Relaxed structures: Fm-3m HfC(100) on P-6m2 MoP(10-10)

1 cell of HfC(100) on 1 of MoP(10-10), with [01-1] along [0001]; the film is strained by −1.4% and −2.9% in the plane and +0.9% along its normal. The learned potential PET-MAD placed the film on the substrate, for up to three pairs of terminations. DFT then relaxed up to 6 Å on each side of the interface, with the rest of the substrate held and the rest of the film rigid, and the same atoms of each slab alone.

The interface (5 C, 5 Hf, 5 Mo and 5 P atoms), relaxed in r2SCAN+rVV10:
20
Lattice="3.18 0 0 0 3.2292 0 0 0 38.4" pbc="T T F"
Mo 3.179 3.227 7.631
P 1.589 1.611 8.335
Mo 3.179 1.614 10.239
P 1.587 0.001 11.164
Mo 0 0 13.031
P 1.59 1.615 13.963
Mo 0 1.614 15.822
P 1.59 0 16.746
Mo 0 0 18.573
P 1.59 1.614 19.677
C 1.59 1.614 21.512
Hf 0 0 21.616
C 0 0 23.839
Hf 1.59 1.614 23.907
Hf 0 0 26.21
C 1.59 1.614 26.21
Hf 1.591 1.615 28.501
C 3.178 3.227 28.561
Hf 3.179 3.228 30.78
C 1.589 1.612 30.87

The strained slab of Fm-3m HfC(100) alone (5 C and 5 Hf atoms), relaxed in r2SCAN+rVV10:
10
Lattice="3.18 0 0 0 3.2292 0 0 0 22.4" pbc="T T F"
C 1.59 1.613 6.534
Hf 0 0 6.604
C 0 0 8.857
Hf 1.59 1.615 8.877
Hf 0 0 11.2
C 1.59 1.615 11.2
Hf 1.591 1.615 13.491
C 3.178 3.227 13.551
Hf 3.18 3.229 15.77
C 1.589 1.612 15.86
